Relaxed structures: R-3 CrGeTe3(0001) on Fd-3m Si(111)

1 cell of CrGeTe3(0001) on 3 of Si(111), with [11-20] along [1-21]; the film is strained by −3.2% and −3.2% in the plane and +3.6% along its normal. The learned potential PET-MAD placed the film on the substrate, for up to three pairs of terminations. DFT then relaxed up to 6 Å on each side of the interface, with the rest of the substrate held and the rest of the film rigid, and the same atoms of each slab alone.

The interface (8 Cr, 8 Ge, 3 H, 48 Si and 24 Te atoms), relaxed in r2SCAN+rVV10:
91
Lattice="0 6.6516 0 -5.7604 -3.3258 0 0 0 67.2" pbc="T T F"
H -3.829 0.006 7.625
H -5.749 3.332 7.625
H -1.909 3.332 7.625
Si -3.832 0.004 9.119
Si -5.752 3.33 9.119
Si -1.911 3.33 9.119
Si -5.753 1.111 9.875
Si -1.913 1.111 9.875
Si -3.833 4.437 9.875
Si -5.751 1.112 12.224
Si -1.911 1.112 12.224
Si -3.831 4.438 12.224
Si -5.751 -1.106 13.003
Si -3.831 2.22 13.003
Si -1.911 5.546 13.003
Si -1.92 -1.109 15.35
Si -3.84 2.217 15.35
Si 0 2.217 15.35
Si -3.84 0 16.134
Si 0 0 16.134
Si -1.92 3.326 16.134
Si -3.84 0 18.486
Si 0 0 18.486
Si -1.92 3.326 18.486
Si -3.84 -2.217 19.27
Si -1.92 1.109 19.27
Si 0 4.434 19.27
Si -3.84 -2.217 21.621
Si -1.92 1.109 21.621
Si 0 4.434 21.621
Si -1.92 -1.109 22.405
Si -3.84 2.217 22.405
Si 0 2.217 22.405
Si -1.92 -1.109 24.757
Si -3.84 2.217 24.757
Si 0 2.217 24.757
Si -3.84 0 25.541
Si 0 0 25.541
Si -1.92 3.326 25.541
Si -3.845 0.001 27.898
Si -0.008 0 27.898
Si -1.928 3.32 27.901
Si -3.846 -2.216 28.677
Si -1.927 1.104 28.696
Si -0.009 4.435 28.676
Si -3.844 -2.201 31.037
Si -0.025 4.449 31.036
Si -1.935 1.097 31.068
Si -1.933 -1.117 31.824
Si -3.86 2.232 31.759
Si -0.011 2.231 31.76
Te -4.065 -0.144 34.444
Te -5.566 3.187 34.444
Te -1.94 3.562 34.422
Ge -1.936 1.101 35.133
Cr -3.857 -2.227 36.234
Cr -0.017 4.424 36.223
Ge -1.937 1.09 37.506
Te -5.534 -0.965 38.028
Te -4.109 2.348 38.028
Te -1.929 5.229 38.023
Te -3.64 -0.111 41.591
Te -0.034 0.227 41.591
Te -2.13 3.181 41.591
Ge -0.014 4.425 42.145
Cr -1.935 1.099 43.402
Cr -3.855 4.425 43.356
Ge -0.014 4.425 44.613
Te -5.755 -1.355 45.167
Te -2.149 -1.017 45.167
Te -3.66 2.343 45.167
Te -3.874 0.227 48.77
Te -1.72 3.215 48.77
Te -0.209 6.507 48.77
Ge -3.855 4.425 49.324
Cr -1.935 1.099 50.535
Cr -0.014 4.425 50.581
Ge -3.855 4.425 51.792
Te -1.74 -0.983 52.346
Te -3.835 1.971 52.346
Te -0.229 2.309 52.346
Te -4.05 -0.145 55.949
Te -5.56 3.215 55.949
Te -1.954 3.553 55.949
Ge -1.935 1.099 56.503
Cr -0.014 4.425 57.714
Cr -3.855 4.425 57.759
Ge -1.935 1.099 58.971
Te -5.58 -0.983 59.525
Te -4.069 2.309 59.525
Te -1.915 5.297 59.525

The strained slab of R-3 CrGeTe3(0001) alone (8 Cr, 8 Ge and 24 Te atoms), relaxed in r2SCAN+rVV10:
40
Lattice="0 6.6516 0 -5.7604 -3.3258 0 0 0 38.4" pbc="T T F"
Te -4.084 -0.144 6.652
Te -5.544 3.189 6.652
Te -1.941 3.585 6.652
Ge -1.936 1.101 7.261
Cr -3.856 -2.224 8.44
Cr -0.016 4.427 8.427
Ge -1.937 1.102 9.638
Te -5.546 -0.973 10.22
Te -4.096 2.338 10.22
Te -1.928 5.265 10.219
Te -3.642 -0.108 13.823
Te -0.036 0.23 13.823
Te -2.132 3.184 13.823
Ge -0.017 4.428 14.377
Cr -3.857 -2.224 15.588
Cr -1.937 1.102 15.633
Ge -0.017 4.428 16.845
Te -5.757 -1.352 17.398
Te -2.151 -1.014 17.398
Te -3.662 2.346 17.398
Te -3.876 0.23 21.002
Te -1.722 3.218 21.002
Te -0.211 6.51 21.002
Ge -3.857 -2.224 21.555
Cr -1.937 1.102 22.767
Cr -0.017 4.428 22.812
Ge -3.857 -2.224 24.023
Te -1.742 -0.98 24.577
Te -3.837 1.974 24.577
Te -0.231 2.312 24.577
Te -4.052 -0.142 28.18
Te -5.562 3.218 28.18
Te -1.956 3.556 28.18
Ge -1.937 1.102 28.734
Cr -0.017 4.428 29.946
Cr -3.857 -2.224 29.991
Ge -1.937 1.102 31.202
Te -5.582 -0.98 31.756
Te -4.071 2.312 31.756
Te -1.917 5.3 31.756
